Relaxed structures: Fm-3m CeO2(111) on Pmn21 Cu2HgSiSe4(010)

4 cells of CeO2(111) on 1 of Cu2HgSiSe4(010), with [1-21] along [001]; the film is strained by +4.4% and −1.0% in the plane and −1.5% along its normal. The learned potential PET-MAD placed the film on the substrate, for up to three pairs of terminations. DFT then relaxed up to 6 Å on each side of the interface, with the rest of the substrate held and the rest of the film rigid, and the same atoms of each slab alone.

The interface (24 Ce, 16 Cu, 8 Hg, 48 O, 32 Se and 8 Si atoms), relaxed in r2SCAN+rVV10:
136
Lattice="6.5741 0 0 0 8.0027 0 0 0 57.6" pbc="T T F"
Se 0.906 2.204 6.871
Se 0.906 5.802 6.873
Se 4.384 3.998 7.601
Cu 3.06 2.074 7.745
Cu 3.062 5.92 7.741
Si 0.088 4.004 8.01
Hg 0.127 0.005 8.166
Se 3.989 7.999 8.306
Hg 3.29 3.996 10.136
Se 0.615 4.004 10.26
Si 3.332 -0.001 10.492
Se 1.048 0 10.69
Cu 0.007 2.009 11.437
Cu 0.007 5.994 11.437
Se 4.195 1.814 11.568
Se 4.195 6.189 11.568
Se 0.908 2.187 13.682
Se 0.908 5.815 13.682
Cu 3.294 1.993 13.813
Cu 3.294 6.01 13.813
Se 4.335 4.001 14.584
Si 0.053 4.001 14.8
Se 3.908 0 14.994
Hg 6.564 0 14.984
Se 0.621 4.001 17.028
Hg 3.277 4.001 17.038
Si 3.34 0 17.223
Se 1.048 0 17.439
Cu 0.007 2.009 18.209
Cu 0.007 5.994 18.209
Se 4.195 1.814 18.341
Se 4.195 6.189 18.341
Se 0.908 2.187 20.454
Se 0.908 5.815 20.454
Cu 3.294 1.993 20.585
Cu 3.294 6.01 20.585
Se 4.335 4.001 21.356
Si 0.053 4.001 21.572
Se 3.908 0 21.767
Hg 6.564 0 21.756
Se 0.621 4.001 23.8
Hg 3.277 4.001 23.811
Si 3.34 0 23.995
Se 1.048 0 24.211
Cu 0.007 2.009 24.981
Cu 0.007 5.994 24.981
Se 4.195 1.814 25.113
Se 4.195 6.189 25.113
Se 0.908 2.187 27.226
Se 0.908 5.815 27.226
Cu 3.278 1.986 27.338
Cu 3.278 6.017 27.338
Se 4.361 4.002 28.008
Si 0.058 4.001 28.363
Se 3.915 0.001 28.455
Hg 6.568 0 28.548
Hg 3.229 4.002 30.398
Se 0.628 4.003 30.627
Si 3.384 0.001 30.687
Se 1.097 0.002 31.005
Se 4.257 1.869 31.611
Se 4.255 6.136 31.612
Cu 0.097 2.01 31.911
Cu 0.095 5.997 31.911
O 0.237 2.058 33.838
O 0.236 5.952 33.838
O 3.499 4.004 34.027
O 3.475 0.004 34.114
Ce 1.371 0.004 34.687
Ce 4.598 2.016 34.688
Ce 1.364 4.005 34.7
Ce 4.598 5.993 34.688
O 5.787 0.004 35.421
O 2.389 2.018 35.468
O 5.749 4.005 35.465
O 2.389 5.992 35.467
O 1.391 0.004 36.979
O 4.659 1.993 36.951
O 1.384 4.005 36.994
O 4.659 6.017 36.951
Ce 5.771 0.004 37.736
Ce 5.771 4.005 37.745
Ce 2.476 2.003 37.751
Ce 2.476 6.007 37.751
O 3.589 0.004 38.515
O 0.285 2.001 38.508
O 3.591 4.005 38.511
O 0.285 6.01 38.508
O 5.814 0.004 40.058
O 2.527 2.005 40.058
O 5.814 4.005 40.058
O 2.527 6.006 40.058
Ce 3.617 0.004 40.824
Ce 0.33 2.005 40.824
Ce 3.617 4.006 40.824
Ce 0.33 6.006 40.824
O 1.42 0.004 41.59
O 4.707 2.004 41.59
O 1.42 4.005 41.59
O 4.707 6.006 41.59
O 3.622 0.004 43.141
O 0.335 2.005 43.141
O 3.622 4.005 43.141
O 0.335 6.006 43.141
Ce 1.425 0.004 43.907
Ce 4.713 2.005 43.907
Ce 1.425 4.006 43.907
Ce 4.713 6.006 43.907
O 5.803 0.004 44.673
O 2.516 2.004 44.673
O 5.803 4.005 44.673
O 2.516 6.006 44.673
O 1.469 0.003 46.22
O 4.756 2.003 46.22
O 1.469 4.004 46.22
O 4.756 6.005 46.22
Ce 5.856 0.007 46.977
Ce 2.569 2.007 46.977
Ce 5.856 4.008 46.977
Ce 2.569 6.009 46.977
O 3.67 0.003 47.752
O 0.383 2.004 47.752
O 3.67 4.005 47.752
O 0.383 6.005 47.752
O 5.917 0.003 49.24
O 2.63 2.003 49.24
O 5.917 4.004 49.24
O 2.63 6.005 49.24
Ce 3.684 0.005 50.025
Ce 0.397 2.006 50.025
Ce 3.684 4.007 50.025
Ce 0.397 6.007 50.025
O 1.602 0.002 50.748
O 4.889 2.002 50.748
O 1.602 4.003 50.748
O 4.889 6.004 50.748

The strained slab of Fm-3m CeO2(111) alone (24 Ce and 48 O atoms), relaxed in r2SCAN+rVV10:
72
Lattice="6.5741 0 0 0 8.0027 0 0 0 30.24" pbc="T T F"
O 3.457 0.007 6.713
O 0.17 2.007 6.713
O 3.457 4.008 6.713
O 0.17 6.009 6.713
Ce 1.354 0.006 7.447
Ce 4.641 2.007 7.447
Ce 1.354 4.008 7.447
Ce 4.641 6.008 7.447
O 5.715 0.006 8.216
O 2.428 2.007 8.216
O 5.715 4.008 8.216
O 2.428 6.008 8.216
O 1.379 0.006 9.716
O 4.666 2.007 9.716
O 1.379 4.008 9.716
O 4.666 6.008 9.716
Ce 5.766 0.006 10.5
Ce 2.479 2.007 10.5
Ce 5.766 4.008 10.5
Ce 2.479 6.008 10.5
O 3.58 0.006 11.263
O 0.293 2.007 11.263
O 3.58 4.008 11.263
O 0.293 6.008 11.263
O 5.813 0.006 12.812
O 2.526 2.007 12.812
O 5.813 4.008 12.812
O 2.526 6.008 12.812
Ce 3.616 0.007 13.578
Ce 0.329 2.007 13.578
Ce 3.616 4.008 13.578
Ce 0.329 6.009 13.578
O 1.419 0.006 14.344
O 4.706 2.007 14.344
O 1.419 4.007 14.344
O 4.706 6.008 14.344
O 3.622 0.006 15.896
O 0.335 2.007 15.896
O 3.622 4.008 15.896
O 0.335 6.008 15.896
Ce 1.425 0.007 16.662
Ce 4.712 2.007 16.662
Ce 1.425 4.008 16.662
Ce 4.712 6.009 16.662
O 5.802 0.006 17.428
O 2.515 2.007 17.428
O 5.802 4.007 17.428
O 2.515 6.008 17.428
O 1.468 0.005 18.974
O 4.755 2.006 18.974
O 1.468 4.006 18.974
O 4.755 6.007 18.974
Ce 5.856 0.009 19.731
Ce 2.568 2.01 19.731
Ce 5.856 4.011 19.731
Ce 2.568 6.011 19.731
O 3.669 0.006 20.506
O 0.382 2.007 20.506
O 3.669 4.007 20.506
O 0.382 6.008 20.506
O 5.916 0.005 21.995
O 2.629 2.006 21.995
O 5.916 4.006 21.995
O 2.629 6.007 21.995
Ce 3.683 0.008 22.779
Ce 0.396 2.008 22.779
Ce 3.683 4.009 22.779
Ce 0.396 6.01 22.779
O 1.601 0.004 23.502
O 4.889 2.005 23.502
O 1.601 4.006 23.502
O 4.889 6.006 23.502
